Relaxed crystal structures

SrMnWO6 (Pmmm), relaxed in r2SCAN+U:
{"group": "Pmmm", "cell": {"a": 3.751, "b": 5.388, "c": 5.681}, "sites": [["Sr", "1a", 0, 0, 0], ["Mn", "1f", 0.5, 0.5, 0], ["W", "1h", 0.5, 0.5, 0.5], ["O", "1e", 0, 0.5, 0], ["O", "1g", 0, 0.5, 0.5], ["O", "4v", 0.5, 0.2605, 0.2472]]}

SrMnWO6 (Pna21), relaxed in r2SCAN+U:
{"group": "Pna2_1", "cell": {"a": 10.579, "b": 5.555, "c": 7.378}, "sites": [["Sr", "4a", 0.457, 0.0418, 0.25], ["Mn", "4a", 0.3662, 0.542, -0.0021], ["W", "4a", 0.3532, 0.5491, 0.5007], ["O", "4a", 0.2781, 0.8448, 0.0461], ["O", "4a", 0.2841, 0.8519, 0.457], ["O", "4a", 0.5179, 0.7094, 0.0346], ["O", "4a", 0.5249, 0.7142, 0.4658], ["O", "4a", 0.6328, 0.3706, 0.252], ["O", "4a", 0.3538, 0.4713, 0.2511]]}

SrMnWO6 (P312), relaxed in r2SCAN+U:
{"group": "P312", "cell": {"a": 5.085, "c": 5.363}, "sites": [["Sr", "1a", 0, 0, 0], ["Mn", "1d", "1/3", "2/3", 0.5], ["W", "1f", "2/3", "1/3", 0.5], ["O", "6l", 0.3821, -0.0024, 0.3011]]}

SrMnWO6 (P21/m), relaxed in r2SCAN+U:
{"group": "P2_1/m", "cell": {"a": 8.06, "b": 5.723, "c": 5.802, "beta": 97.79}, "sites": [["Sr", "2e", 0.3065, 0.25, 0.5175], ["Mn", "2a", 0, 0, 0], ["W", "2e", 0.6902, 0.25, 0.1055], ["O", "2e", 0.5333, 0.25, 0.8627], ["O", "2e", 0.5792, 0.25, 0.3516], ["O", "4f", 0.1859, 0.4844, 0.8219], ["O", "2e", 0.8723, 0.25, 0.8499], ["O", "2e", 0.0952, 0.25, 0.1844]]}

SrMnWO6 (P-31c), relaxed in r2SCAN+U:
{"group": "P-31c", "cell": {"a": 5.086, "c": 10.719}, "sites": [["Sr", "2b", 0, 0, 0], ["Mn", "2c", "1/3", "2/3", 0.25], ["W", "2d", "2/3", "1/3", 0.25], ["O", "12i", 0.3822, -0.0025, 0.1505]]}

SrMnWO6 (F-43m), relaxed in r2SCAN+U:
{"group": "F-43m", "cell": {"a": 7.583}, "sites": [["Sr", "4c", 0.25, 0.25, 0.25], ["Mn", "4a", 0, 0, 0], ["W", "4b", 0.5, 0.5, 0.5], ["O", "24f", 0.2487, 0, 0]]}

SrMnWO6 (P-1), relaxed in r2SCAN+U:
{"group": "P-1", "cell": {"a": 5.655, "b": 5.106, "c": 34.742, "alpha": 91.09, "beta": 89.81, "gamma": 90.45}, "sites": [["Sr", "2i", 0.4991, 0.7556, 0.0437], ["Sr", "2i", -0.0026, 0.7666, 0.1294], ["Sr", "2i", -0.0044, 0.2779, 0.2166], ["Sr", "2i", 0.494, 0.2888, 0.3025], ["W", "2i", -0.0009, 0.2553, 0.0412], ["W", "2i", 0.4973, 0.267, 0.1319], ["W", "2i", 0.4956, 0.7777, 0.2153], ["W", "2i", -0.006, 0.7888, 0.3017], ["O", "2i", 0.2298, 0.0974, 0.0141], ["O", "2i", 0.7696, 0.4062, 0.0141], ["O", "2i", 0.1362, 0.5002, 0.0709], ["O", "2i", 0.861, 1.018, 0.0709], ["O", "2i", 0.6352, 0.5047, 0.1023], ["O", "2i", 0.3607, 1.0216, 0.1023], ["O", "2i", 0.7282, 0.1174, 0.1589], ["O", "2i", 0.2654, 0.4235, 0.1589], ["O", "2i", 0.7228, 0.6199, 0.1876], ["O", "2i", 0.2697, 0.9283, 0.1876], ["O", "2i", 0.6383, 0.0219, 0.2446], ["O", "2i", 0.3519, 0.5409, 0.2446], ["O", "2i", 0.1481, 0.0328, 0.2742], ["O", "2i", 0.8407, 0.5377, 0.2743], ["O", "2i", 0.2074, 0.6327, 0.3302], ["O", "2i", 0.7798, 0.9522, 0.3303], ["Mn", "2i", 0.2485, -0.0202, 0.4333], ["Mn", "2i", 0.7485, -0.0197, 0.4328], ["Mn", "2i", -0.0015, 0.4807, 0.4328], ["Mn", "2i", 0.4983, 0.4804, 0.4333], ["O", "2i", 0.2501, 0.3065, 0.4059], ["O", "2i", 0.7472, 0.3103, 0.4057], ["O", "2i", -0.0009, 0.8086, 0.4062], ["O", "2i", 0.4979, 0.8078, 0.4062], ["O", "2i", 0.2476, 0.6511, 0.4602], ["O", "2i", 0.749, 0.6528, 0.46], ["O", "2i", -0.0024, 0.1533, 0.4599], ["O", "2i", 0.499, 0.1524, 0.4601]]}

SrMnWO6 (P-1), relaxed in r2SCAN+U:
{"group": "P-1", "cell": {"a": 5.676, "b": 6.906, "c": 28.11, "alpha": 95.53, "beta": 97.18, "gamma": 66.25}, "sites": [["Sr", "2i", 0.4798, 0.6404, 0.0674], ["Sr", "2i", 0.7981, 0.0586, 0.1085], ["Sr", "2i", 0.7454, 0.3362, 0.2332], ["Sr", "2i", 0.7047, 0.8872, 0.3312], ["W", "2i", 0.157, 0.2232, 0.0224], ["W", "2i", 0.1166, 0.4796, 0.1528], ["W", "2i", 0.4288, 0.9281, 0.2003], ["W", "2i", 0.022, 0.2593, 0.3468], ["Mn", "2i", 0.3555, 0.2311, 0.4461], ["Mn", "2i", 0.847, 0.2309, 0.4466], ["Mn", "2i", 0.3476, 0.7325, 0.4422], ["Mn", "2i", 0.8484, 0.7316, 0.4431], ["O", "2i", 0.1451, 0.0024, 0.0484], ["O", "2i", 0.2944, 0.1432, 0.9663], ["O", "2i", 0.3647, 0.3145, 0.0631], ["O", "2i", 0.8279, 0.4069, 0.011], ["O", "2i", 0.1389, 0.6984, 0.1273], ["O", "2i", 0.9896, 0.5501, 0.2088], ["O", "2i", 0.9014, 0.3896, 0.1134], ["O", "2i", 0.4434, 0.286, 0.1643], ["O", "2i", 0.4394, 0.7029, 0.2263], ["O", "2i", 0.5851, 0.8479, 0.1458], ["O", "2i", 0.5773, 0.0491, 0.2479], ["O", "2i", 1.0935, 0.0925, 0.1866], ["O", "2i", 0.3464, 0.1945, 0.3749], ["O", "2i", 0.807, 0.1895, 0.3767], ["O", "2i", -0.1364, 0.4991, 0.3164], ["O", "2i", 0.0707, 0.0725, 0.2983], ["O", "2i", 0.5019, 0.4258, 0.4413], ["O", "2i", -0.0005, 0.4197, 0.4334], ["O", "2i", 0.699, 0.0358, 0.4491], ["O", "2i", 0.1976, 0.037, 0.4465], ["O", "2i", 0.067, 0.7343, 0.3999], ["O", "2i", 0.5732, 0.7355, 0.4002], ["O", "2i", 0.1274, 0.7258, 0.488], ["O", "2i", 0.6311, 0.7259, 0.4883]]}

SrMnWO6 (P21/c), relaxed in r2SCAN+U:
{"group": "P2_1/n", "cell": {"a": 5.821, "b": 5.167, "c": 14.912, "beta": 89.72}, "sites": [["Sr", "4e", 0.2201, 0.7593, -0.0012], ["W", "4e", 0.3543, 0.3047, 0.1701], ["Mn", "4e", 0.6778, 0.8194, 0.1747], ["O", "4e", 0.1345, 0.3703, 0.0933], ["O", "4e", 0.8937, 0.8858, 0.1], ["O", "4e", 0.4547, 0.0145, 0.1048], ["O", "4e", 0.5763, 0.5201, 0.1118], ["O", "4e", 0.1659, 0.1277, 0.2557], ["O", "4e", 0.8556, 0.64, 0.2584]]}

SrMnWO6 (P6322), relaxed in r2SCAN+U:
{"group": "P6_322", "cell": {"a": 5.077, "c": 10.769}, "sites": [["Sr", "2a", 0, 0, 0], ["Mn", "2c", "1/3", "2/3", 0.25], ["W", "2d", "2/3", "1/3", 0.25], ["O", "12i", 0.3812, -0.0026, 0.151]]}

SrMnWO6 (P21/c), relaxed in r2SCAN+U:
{"group": "P2_1/n", "cell": {"a": 5.551, "b": 10.585, "c": 7.376, "beta": 89.93}, "sites": [["Sr", "4e", 0.0419, 0.4568, 0.2502], ["Mn", "4e", 0.5435, 0.3689, -0.0026], ["W", "4e", 0.5478, 0.3509, 0.5001], ["O", "4e", 0.8482, 0.283, 0.0439], ["O", "4e", 0.8483, 0.2792, 0.4561], ["O", "4e", 0.7103, 0.5207, 0.0342], ["O", "4e", 0.714, 0.5225, 0.4654], ["O", "4e", 0.3718, 0.6324, 0.2494], ["O", "4e", 0.4721, 0.3545, 0.2503]]}

SrMnWO6 (P2/c), relaxed in r2SCAN+U:
{"group": "P2/c", "cell": {"a": 5.392, "b": 8.96, "c": 5.031, "beta": 88.21}, "sites": [["Sr", "2e", 0, 0.237, 0.25], ["Mn", "2f", 0.5, 0.9341, 0.25], ["W", "2f", 0.5, 0.6053, 0.25], ["O", "4g", 0.2956, 0.2489, 0.6322], ["O", "4g", 0.3094, 0.0625, 0.068], ["O", "4g", 0.3016, 0.4416, 0.0589]]}
